Relaxed structures: Im-3m Na(110) on C2/m Nb6C5(110)

12 cells of Na(110) on 5 of Nb6C5(110), with [001] along [1-1-2]; the film is strained by +0.0% and −0.6% in the plane and +0.4% along its normal. The learned potential PET-MAD placed the film on the substrate, for up to three pairs of terminations. DFT then relaxed up to 6 Å on each side of the interface, with the rest of the substrate held and the rest of the film rigid, and the same atoms of each slab alone.

The interface (C75Na48Nb90), relaxed in r2SCAN+rVV10:
213
Lattice="-6.3918 5.3934 0 -14.5627 -10.7869 0 0 0 38.4" pbc="T T F"
Nb -17.345 -6.793 7.632
Nb -11.875 -6.793 7.632
Nb -12.798 -1.4 7.632
Nb -7.329 -1.4 7.632
Nb -8.251 3.994 7.632
C -12.729 -8.624 7.909
C -13.651 -3.231 7.909
C -8.182 -3.231 7.909
C -9.104 2.163 7.909
C -3.635 2.163 7.909
Nb -20.049 -5.2 8.408
Nb -14.58 -5.2 8.408
Nb -9.111 -5.2 8.408
Nb -10.034 0.193 8.408
Nb -4.564 0.193 8.408
C -15.577 -7.226 8.521
C -10.108 -7.226 8.521
C -11.03 -1.833 8.521
C -5.561 -1.833 8.521
C -6.483 3.561 8.521
Nb -16.464 -9.17 9.116
Nb -17.386 -3.776 9.116
Nb -11.917 -3.776 9.116
Nb -6.448 -3.776 9.116
Nb -7.37 1.617 9.116
C -18.278 -5.869 9.325
C -12.809 -5.869 9.325
C -13.731 -0.476 9.325
C -8.262 -0.476 9.325
C -2.793 -0.476 9.325
Nb -13.769 -7.866 9.636
Nb -14.692 -2.473 9.636
Nb -9.222 -2.473 9.636
Nb -3.753 -2.473 9.636
Nb -4.676 2.921 9.636
C -14.584 -9.872 10.1
C -15.507 -4.479 10.1
C -10.037 -4.479 10.1
C -10.96 0.915 10.1
C -5.491 0.915 10.1
Nb -16.56 -6.432 10.497
Nb -11.091 -6.432 10.497
Nb -12.014 -1.039 10.497
Nb -6.544 -1.039 10.497
Nb -7.467 4.355 10.497
C -11.882 -8.475 10.875
C -12.805 -3.082 10.875
C -7.335 -3.082 10.875
C -8.258 2.312 10.875
C -2.789 2.312 10.875
Nb -19.156 -4.993 11.271
Nb -13.687 -4.993 11.271
Nb -8.217 -4.993 11.271
Nb -9.14 0.401 11.271
Nb -3.671 0.401 11.271
Nb -15.487 -9.174 12.015
Nb -16.41 -3.78 12.015
Nb -10.941 -3.78 12.015
Nb -5.471 -3.78 12.015
Nb -6.394 1.613 12.015
C -17.336 -5.683 12.404
C -11.867 -5.683 12.404
C -12.79 -0.29 12.404
C -7.32 -0.29 12.404
C -1.851 -0.29 12.404
Nb -18.134 -7.737 12.833
Nb -12.665 -7.737 12.833
Nb -13.588 -2.344 12.833
Nb -8.118 -2.344 12.833
Nb -9.041 3.049 12.833
C -13.673 -9.691 13.158
C -14.596 -4.298 13.158
C -9.126 -4.298 13.158
C -10.049 1.096 13.158
C -4.58 1.096 13.158
Nb -15.502 -6.262 13.611
Nb -10.033 -6.262 13.611
Nb -10.955 -0.868 13.611
Nb -5.486 -0.868 13.611
Nb -6.409 4.525 13.611
C -16.408 -8.321 13.904
C -17.33 -2.927 13.904
C -11.861 -2.927 13.904
C -6.392 -2.927 13.904
C -7.314 2.466 13.904
Nb -18.236 -4.986 14.197
Nb -12.767 -4.986 14.197
Nb -7.297 -4.986 14.197
Nb -8.22 0.408 14.197
Nb -2.751 0.408 14.197
C -13.673 -6.95 14.65
C -14.596 -1.556 14.65
C -9.126 -1.556 14.65
C -3.657 -1.556 14.65
C -4.58 3.837 14.65
Nb -14.681 -8.904 14.975
Nb -15.604 -3.51 14.975
Nb -10.134 -3.51 14.975
Nb -11.057 1.883 14.975
Nb -5.588 1.883 14.975
C -16.403 -5.56 15.409
C -10.934 -5.559 15.407
C -11.856 -0.164 15.409
C -6.388 -0.166 15.407
C -0.915 -0.166 15.409
Nb -17.315 -7.463 15.8
Nb -11.848 -7.462 15.799
Nb -12.769 -2.067 15.797
Nb -7.301 -2.069 15.799
Nb -8.221 3.324 15.796
Nb -4.561 -0.858 16.549
Nb -14.575 -6.254 16.557
Nb -9.108 -6.251 16.552
Nb -10.027 -0.854 16.555
Nb -5.478 4.535 16.556
C -15.463 -8.156 16.932
C -16.392 -2.76 16.927
C -10.917 -2.758 16.927
C -5.452 -2.759 16.928
C -6.37 2.634 16.926
Nb -17.188 -4.82 17.325
Nb -11.723 -4.818 17.318
Nb -12.64 0.577 17.324
Nb -7.179 0.578 17.316
Nb -1.698 0.573 17.32
C -18.219 -6.762 17.704
C -12.756 -6.761 17.706
C -13.676 -1.363 17.699
C -8.208 -1.364 17.706
C -2.733 -1.368 17.693
Nb -13.61 -8.752 18.175
Nb -14.535 -3.354 18.156
Nb -9.065 -3.349 18.168
Nb -9.986 2.039 18.161
Nb -4.515 2.036 18.162
C -20.933 -5.387 18.473
C -15.476 -5.383 18.476
C -10.005 -5.381 18.463
C -10.929 0.017 18.477
C -5.462 0.011 18.455
Nb -16.376 -7.47 18.728
Nb -10.911 -7.459 18.723
Nb -11.83 -2.065 18.715
Nb -6.362 -2.065 18.724
Nb -7.278 3.329 18.72
C -18.162 -4.011 19.266
C -12.703 -4.006 19.251
C -7.222 -4.008 19.265
C -8.154 1.394 19.26
C -2.68 1.376 19.27
Nb -19.142 -6.014 19.416
Nb -13.689 -6.001 19.417
Nb -8.217 -5.995 19.402
Nb -9.14 -0.601 19.417
Nb -3.674 -0.608 19.387
C -15.528 -2.619 19.945
C -14.609 -8.031 19.966
C -10.058 -2.617 19.963
C -4.58 -2.619 19.96
C -5.488 2.76 19.965
Nb -15.477 -9.899 20.189
Nb -16.395 -4.473 20.195
Nb -10.939 -4.481 20.177
Nb -11.843 0.923 20.201
Nb -6.388 0.909 20.173
Na -13.669 -3.072 21.438
Na -12.78 -8.681 21.518
Na -8.23 -3.288 21.507
Na -9.014 2.51 21.48
Na -3.687 1.846 21.626
Na -15.69 -7.067 22.078
Na -9.917 -7.016 22.118
Na -11.036 -1.628 22.08
Na -5.372 -1.632 22.159
Na -6.085 3.763 22.175
Na -12.764 -5.573 22.841
Na -8.23 -0.163 22.788
Na -13.712 -0.051 23.832
Na -17.477 -4.764 24.007
Na -15.064 -10.244 24.374
Na -10.6 -3.224 25.001
Na -3.644 -0.882 25.086
Na -10.592 0.825 25.059
Na -14.238 -3.453 25.195
Na -6.864 1.857 25.178
Na -3.441 2.749 25.214
Na -14.474 -7.103 25.446
Na -10.896 -6.731 25.437
Na -7.201 -2.084 25.378
Na -12.88 -8.634 28.16
Na -16.075 -5.937 28.16
Na -12.583 -5.038 28.16
Na -9.091 -4.139 28.16
Na -5.598 -3.241 28.16
Na -15.779 -2.342 28.16
Na -12.286 -1.443 28.16
Na -8.794 -0.544 28.16
Na -5.302 0.355 28.16
Na -1.809 1.254 28.16
Na -8.498 3.052 28.16
Na -5.005 3.951 28.16
Na -14.477 -7.282 31.128
Na -10.985 -6.383 31.128
Na -7.492 -5.484 31.128
Na -17.673 -4.585 31.128
Na -14.181 -3.686 31.128
Na -10.688 -2.787 31.128
Na -7.196 -1.888 31.128
Na -3.704 -0.989 31.128
Na -0.211 -0.09 31.128
Na -10.392 0.809 31.128
Na -6.899 1.707 31.128
Na -3.407 2.606 31.128

The strained slab of Im-3m Na(110) alone (Na48), relaxed in r2SCAN+rVV10:
48
Lattice="-6.3918 5.3934 0 -14.5627 -10.7869 0 0 0 22.4" pbc="T T F"
Na -12.89 -8.611 6.71
Na -16.091 -5.912 6.709
Na -12.601 -5.012 6.701
Na -9.108 -4.115 6.706
Na -5.614 -3.22 6.708
Na -15.794 -2.309 6.72
Na -12.304 -1.419 6.707
Na -8.816 -0.52 6.708
Na -5.325 0.38 6.71
Na -1.823 1.269 6.655
Na -8.495 3.05 6.693
Na -5.008 3.979 6.716
Na -14.492 -7.258 9.684
Na -11.008 -6.365 9.684
Na -7.512 -5.47 9.688
Na -17.677 -4.58 9.705
Na -14.19 -3.659 9.686
Na -10.708 -2.767 9.681
Na -7.204 -1.886 9.668
Na -3.715 -0.978 9.666
Na -0.244 -0.083 9.669
Na -10.409 0.817 9.696
Na -6.919 1.709 9.702
Na -3.408 2.626 9.683
Na -12.902 -8.618 12.693
Na -16.098 -5.921 12.693
Na -12.606 -5.022 12.693
Na -9.113 -4.123 12.693
Na -5.621 -3.224 12.693
Na -15.802 -2.325 12.693
Na -12.309 -1.427 12.693
Na -8.817 -0.528 12.693
Na -5.324 0.371 12.693
Na -1.832 1.27 12.693
Na -8.52 3.068 12.693
Na -5.028 3.967 12.693
Na -14.5 -7.265 15.661
Na -11.008 -6.366 15.661
Na -7.515 -5.468 15.661
Na -17.696 -4.569 15.661
Na -14.204 -3.67 15.661
Na -10.711 -2.771 15.661
Na -7.219 -1.872 15.661
Na -3.726 -0.973 15.661
Na -0.234 -0.074 15.661
Na -10.415 0.825 15.661
Na -6.922 1.724 15.661
Na -3.43 2.623 15.661

The interface (C75Na48Nb90), relaxed in r2SCAN+rVV10:
213
Lattice="-6.3918 5.3934 0 -14.5627 -10.7869 0 0 0 38.4" pbc="T T F"
Nb -15.506 -8.343 7.623
Nb -16.429 -2.949 7.623
Nb -10.96 -2.949 7.623
Nb -5.49 -2.949 7.623
Nb -6.413 2.444 7.623
C -17.245 -4.795 7.867
C -11.775 -4.795 7.867
C -12.698 0.598 7.867
C -7.229 0.598 7.867
C -1.759 0.598 7.867
Nb -18.197 -6.69 8.321
Nb -12.728 -6.69 8.321
Nb -13.65 -1.297 8.321
Nb -8.181 -1.297 8.321
Nb -2.712 -1.297 8.321
C -13.724 -8.786 8.478
C -14.647 -3.393 8.478
C -9.177 -3.393 8.478
C -10.1 2.001 8.478
C -4.631 2.001 8.478
Nb -15.504 -5.402 8.976
Nb -10.035 -5.402 8.976
Nb -10.958 -0.009 8.976
Nb -5.489 -0.009 8.976
Nb -0.019 -0.009 8.976
C -16.454 -7.411 9.265
C -10.985 -7.411 9.265
C -11.907 -2.018 9.265
C -6.438 -2.018 9.265
C -7.36 3.376 9.265
Nb -18.417 -3.97 9.601
Nb -12.948 -3.97 9.601
Nb -7.479 -3.97 9.601
Nb -8.401 1.424 9.601
Nb -2.932 1.424 9.601
C -19.135 -6.011 10.043
C -13.665 -6.011 10.043
C -8.196 -6.011 10.043
C -9.119 -0.617 10.043
C -3.65 -0.617 10.043
Nb -14.624 -7.903 10.446
Nb -15.546 -2.51 10.446
Nb -10.077 -2.51 10.446
Nb -4.608 -2.51 10.446
Nb -5.53 2.883 10.446
Nb -17.331 -6.708 11.2
Nb -11.861 -6.708 11.2
Nb -12.784 -1.314 11.2
Nb -7.315 -1.314 11.2
Nb -1.845 -1.314 11.2
C -12.784 -8.617 11.553
C -13.707 -3.223 11.553
C -8.238 -3.223 11.553
C -9.16 2.17 11.553
C -3.691 2.17 11.553
Nb -19.988 -5.263 11.985
Nb -14.519 -5.263 11.985
Nb -9.05 -5.263 11.985
Nb -9.973 0.13 11.985
Nb -4.503 0.13 11.985
C -15.518 -7.23 12.329
C -10.048 -7.23 12.329
C -10.971 -1.836 12.329
C -5.502 -1.836 12.329
C -6.424 3.557 12.329
Nb -16.425 -9.189 12.777
Nb -17.347 -3.796 12.777
Nb -11.878 -3.796 12.777
Nb -6.409 -3.796 12.777
Nb -7.331 1.598 12.777
C -18.253 -5.854 13.07
C -12.784 -5.854 13.07
C -13.706 -0.461 13.07
C -8.237 -0.461 13.07
C -2.768 -0.461 13.07
Nb -13.689 -7.913 13.363
Nb -14.612 -2.52 13.363
Nb -9.143 -2.52 13.363
Nb -3.673 -2.52 13.363
Nb -4.596 2.874 13.363
C -14.596 -9.877 13.816
C -15.518 -4.484 13.816
C -10.049 -4.484 13.816
C -10.971 0.91 13.816
C -5.502 0.91 13.816
Nb -16.526 -6.437 14.141
Nb -11.057 -6.437 14.141
Nb -11.979 -1.044 14.141
Nb -6.51 -1.044 14.141
Nb -7.433 4.349 14.141
C -11.861 -8.478 14.578
C -12.784 -3.084 14.578
C -7.314 -3.084 14.578
C -8.237 2.309 14.578
C -2.768 2.309 14.578
Nb -19.158 -4.983 14.958
Nb -13.689 -4.983 14.958
Nb -8.22 -4.983 14.958
Nb -9.143 0.411 14.958
Nb -3.673 0.411 14.958
Nb -15.498 -9.179 15.712
Nb -16.422 -3.783 15.71
Nb -10.952 -3.783 15.71
Nb -5.482 -3.785 15.712
Nb -6.404 1.608 15.713
C -17.335 -5.692 16.086
C -11.866 -5.691 16.085
C -12.787 -0.298 16.087
C -7.318 -0.298 16.089
C -1.847 -0.298 16.09
Nb -18.149 -7.745 16.534
Nb -12.685 -7.743 16.527
Nb -8.138 -2.351 16.535
Nb -13.609 -2.349 16.527
Nb -9.056 3.042 16.535
C -13.665 -9.699 16.857
C -14.589 -4.304 16.854
C -9.12 -4.304 16.857
C -10.041 1.088 16.86
C -4.572 1.088 16.859
Nb -15.478 -6.281 17.242
Nb -10.008 -6.279 17.24
Nb -10.932 -0.887 17.248
Nb -5.461 -0.891 17.25
Nb -6.38 4.506 17.251
C -16.399 -8.322 17.631
C -17.323 -2.927 17.621
C -11.855 -2.93 17.622
C -6.387 -2.93 17.632
C -7.306 2.463 17.632
Nb -18.195 -4.994 17.898
Nb -12.729 -4.995 17.896
Nb -7.26 -4.997 17.897
Nb -8.181 0.395 17.9
Nb -2.71 0.397 17.902
C -13.669 -6.947 18.368
C -14.596 -1.553 18.37
C -9.126 -1.559 18.376
C -3.654 -1.562 18.373
C -4.574 3.837 18.377
Nb -14.639 -8.936 18.673
Nb -15.565 -3.54 18.671
Nb -10.101 -3.548 18.68
Nb -11.024 1.842 18.675
Nb -5.548 1.846 18.672
C -10.883 -5.552 19.136
C -16.35 -5.547 19.132
C -11.811 -0.167 19.146
C -6.331 -0.166 19.134
C -0.856 -0.157 19.136
Nb -17.236 -7.451 19.415
Nb -11.764 -7.456 19.4
Nb -12.695 -2.079 19.404
Nb -7.228 -2.069 19.419
Nb -8.143 3.336 19.416
Nb -14.62 -6.268 20.118
Nb -9.158 -6.275 20.128
Nb -10.087 -0.908 20.13
Nb -4.602 -0.902 20.131
Nb -5.521 4.507 20.14
C -15.56 -7.926 20.598
C -11.032 -2.577 20.55
C -5.559 -2.558 20.597
C -16.483 -2.538 20.567
C -6.482 2.861 20.61
Na -17.374 -4.684 21.316
Na -12.882 0.581 21.348
Na -1.885 0.643 21.293
Na -7.391 0.659 21.255
Na -11.84 -4.858 21.416
Na -13.586 -8.684 22.036
Na -14.499 -3.306 22.02
Na -10.053 1.992 22.007
Na -4.55 2.025 22.003
Na -9.299 -3.141 22.225
Na -16.273 -7.14 22.911
Na -6.3 -1.737 22.898
Na -7.239 3.593 23.01
Na -9.15 -6.348 24.079
Na -11.769 -0.379 24.66
Na -19.009 -5.822 24.811
Na -8.359 0.332 24.988
Na -12.521 -7.489 25.106
Na -15.942 -9.58 25.237
Na -15.417 -4.764 25.241
Na -11.886 -3.921 25.16
Na -3.841 -1.908 25.221
Na -4.974 1.331 25.263
Na -8.202 -3.192 25.466
Na -14.156 -9.922 28.134
Na -17.352 -7.225 28.134
Na -13.859 -6.326 28.134
Na -10.367 -5.427 28.134
Na -6.874 -4.529 28.134
Na -17.055 -3.63 28.134
Na -13.563 -2.731 28.134
Na -10.07 -1.832 28.134
Na -6.578 -0.933 28.134
Na -3.086 -0.034 28.134
Na -9.774 1.764 28.134
Na -6.281 2.663 28.134
Na -15.753 -8.57 31.101
Na -12.261 -7.671 31.101
Na -18.949 -5.873 31.101
Na -15.457 -4.974 31.101
Na -11.964 -4.075 31.101
Na -8.472 -3.176 31.101
Na -4.98 -2.277 31.101
Na -15.16 -1.378 31.101
Na -11.668 -0.479 31.101
Na -8.176 0.419 31.101
Na -4.683 1.318 31.101
Na -7.879 4.015 31.101

The interface (C75Na48Nb90), relaxed in r2SCAN+rVV10:
213
Lattice="-6.3918 5.3934 0 -14.5627 -10.7869 0 0 0 38.4" pbc="T T F"
C -19.146 -6.232 7.376
C -13.677 -6.232 7.376
C -14.599 -0.839 7.376
C -9.13 -0.839 7.376
C -3.661 -0.839 7.376
Nb -14.519 -7.93 7.764
Nb -15.442 -2.536 7.764
Nb -9.973 -2.536 7.764
Nb -4.503 -2.536 7.764
Nb -5.426 2.857 7.764
Nb -17.45 -6.674 8.475
Nb -11.981 -6.674 8.475
Nb -12.903 -1.281 8.475
Nb -7.434 -1.281 8.475
Nb -1.965 -1.281 8.475
C -12.807 -8.593 8.72
C -13.729 -3.2 8.72
C -8.26 -3.2 8.72
C -9.183 2.194 8.72
C -3.713 2.194 8.72
Nb -19.999 -5.242 9.172
Nb -14.53 -5.242 9.172
Nb -9.061 -5.242 9.172
Nb -9.983 0.151 9.172
Nb -4.514 0.151 9.172
C -15.516 -7.235 9.449
C -10.047 -7.235 9.449
C -10.969 -1.842 9.449
C -5.5 -1.842 9.449
C -6.423 3.552 9.449
Nb -16.463 -9.176 9.96
Nb -17.386 -3.783 9.96
Nb -11.916 -3.783 9.96
Nb -6.447 -3.783 9.96
Nb -7.37 1.61 9.96
C -18.266 -5.849 10.234
C -12.797 -5.849 10.234
C -13.719 -0.455 10.234
C -8.25 -0.455 10.234
C -2.781 -0.455 10.234
Nb -13.722 -7.894 10.637
Nb -14.645 -2.5 10.637
Nb -9.176 -2.5 10.637
Nb -3.706 -2.5 10.637
Nb -4.629 2.893 10.637
C -14.602 -9.867 11.009
C -15.525 -4.474 11.009
C -10.055 -4.474 11.009
C -10.978 0.92 11.009
C -5.509 0.92 11.009
Nb -16.491 -6.432 11.334
Nb -11.021 -6.432 11.334
Nb -11.944 -1.038 11.334
Nb -6.475 -1.038 11.334
Nb -7.397 4.355 11.334
C -11.859 -8.482 11.764
C -12.782 -3.089 11.764
C -7.313 -3.089 11.764
C -8.235 2.305 11.764
C -2.766 2.305 11.764
Nb -19.16 -4.999 12.148
Nb -13.691 -4.999 12.148
Nb -8.222 -4.999 12.148
Nb -9.144 0.394 12.148
Nb -3.675 0.394 12.148
Nb -15.502 -9.192 12.901
Nb -16.425 -3.798 12.901
Nb -10.955 -3.798 12.901
Nb -5.486 -3.799 12.901
Nb -6.409 1.595 12.901
C -17.33 -5.697 13.281
C -11.861 -5.697 13.281
C -12.784 -0.304 13.281
C -7.314 -0.304 13.281
C -1.845 -0.304 13.281
Nb -18.134 -7.737 13.718
Nb -12.665 -7.737 13.718
Nb -13.588 -2.344 13.718
Nb -8.118 -2.344 13.718
Nb -9.041 3.049 13.718
C -13.673 -9.691 14.043
C -14.596 -4.298 14.043
C -9.126 -4.298 14.043
C -10.049 1.096 14.043
C -4.58 1.096 14.043
Nb -15.502 -6.262 14.497
Nb -10.033 -6.262 14.497
Nb -10.955 -0.868 14.497
Nb -5.486 -0.868 14.497
Nb -6.409 4.525 14.497
C -16.408 -8.321 14.789
C -17.33 -2.927 14.789
C -11.861 -2.927 14.789
C -6.392 -2.927 14.789
C -7.314 2.466 14.789
Nb -18.239 -4.992 15.073
Nb -12.77 -4.99 15.072
Nb -7.3 -4.991 15.074
Nb -8.223 0.401 15.075
Nb -2.754 0.401 15.075
C -13.674 -6.947 15.527
C -14.595 -1.554 15.529
C -9.126 -1.554 15.533
C -3.658 -1.553 15.535
C -4.581 3.839 15.533
Nb -14.687 -8.909 15.85
Nb -15.607 -3.513 15.848
Nb -10.138 -3.513 15.851
Nb -11.062 1.878 15.855
Nb -5.594 1.877 15.854
C -16.424 -5.56 16.29
C -10.954 -5.558 16.291
C -11.874 -0.168 16.295
C -6.405 -0.168 16.299
C -0.938 -0.167 16.297
Nb -17.327 -7.455 16.685
Nb -11.857 -7.455 16.678
Nb -12.778 -2.062 16.684
Nb -7.307 -2.062 16.691
Nb -8.232 3.332 16.691
Nb -14.579 -6.283 17.409
Nb -9.105 -6.279 17.411
Nb -10.025 -0.892 17.42
Nb -4.559 -0.892 17.427
Nb -5.485 4.501 17.421
C -15.495 -8.158 17.827
C -16.415 -2.764 17.818
C -10.945 -2.767 17.826
C -5.478 -2.77 17.834
C -6.401 2.624 17.835
Nb -17.18 -4.795 18.242
Nb -11.712 -4.799 18.243
Nb -12.631 0.586 18.257
Nb -7.159 0.588 18.265
Nb -1.692 0.596 18.255
C -18.224 -6.768 18.579
C -12.753 -6.767 18.567
C -13.672 -1.377 18.577
C -8.197 -1.383 18.589
C -2.737 -1.377 18.591
Nb -14.592 -3.373 18.95
Nb -13.667 -8.765 18.953
Nb -9.126 -3.382 18.963
Nb -10.049 2.006 18.961
Nb -4.58 2.016 18.971
C -20.93 -5.379 19.372
C -15.468 -5.376 19.36
C -10.01 -5.378 19.38
C -10.926 0.006 19.392
C -5.446 0.008 19.387
Nb -16.477 -7.461 19.574
Nb -11.002 -7.464 19.556
Nb -11.926 -2.09 19.571
Nb -6.449 -2.096 19.59
Nb -7.385 3.31 19.586
C -18.301 -3.987 20.082
C -12.836 -3.996 20.089
C -7.359 -4.018 20.084
C -8.293 1.388 20.093
C -2.817 1.401 20.091
Nb -19.158 -5.858 20.247
Nb -13.695 -5.866 20.23
Nb -8.242 -5.881 20.24
Nb -9.153 -0.489 20.248
Nb -3.671 -0.47 20.261
Na -15.46 -9.882 21.561
Na -16.42 -4.539 21.557
Na -6.481 0.667 21.63
Na -11.022 -4.706 21.677
Na -11.956 0.517 21.722
Na -8.217 -3.073 22.223
Na -9.391 2.339 22.211
Na -12.461 -8.338 22.337
Na -13.72 -2.945 22.292
Na -3.634 2.358 22.31
Na -6.464 3.735 22.92
Na -15.2 -6.885 23.005
Na -5.445 -1.349 23.926
Na -9.102 -5.829 24.422
Na -9.291 -1.151 24.43
Na -2.311 -0.07 25.005
Na -19.536 -4.869 25.228
Na -12.687 -6.353 25.317
Na -15.944 -3.863 25.316
Na -12.239 -2.822 25.391
Na -12.342 0.842 25.36
Na -5.368 1.947 25.54
Na -8.794 1.897 25.557
Na -16.604 -7.477 25.718
Na -14.772 -8.763 28.325
Na -11.279 -7.864 28.325
Na -17.968 -6.066 28.325
Na -14.475 -5.168 28.325
Na -10.983 -4.269 28.325
Na -7.49 -3.37 28.325
Na -3.998 -2.471 28.325
Na -14.179 -1.572 28.325
Na -10.686 -0.673 28.325
Na -7.194 0.226 28.325
Na -3.701 1.125 28.325
Na -6.897 3.822 28.325
Na -16.369 -7.411 31.293
Na -12.877 -6.512 31.293
Na -9.385 -5.613 31.293
Na -19.565 -4.714 31.293
Na -16.073 -3.815 31.293
Na -12.581 -2.916 31.293
Na -9.088 -2.017 31.293
Na -5.596 -1.118 31.293
Na -2.103 -0.219 31.293
Na -12.284 0.679 31.293
Na -8.792 1.578 31.293
Na -5.299 2.477 31.293
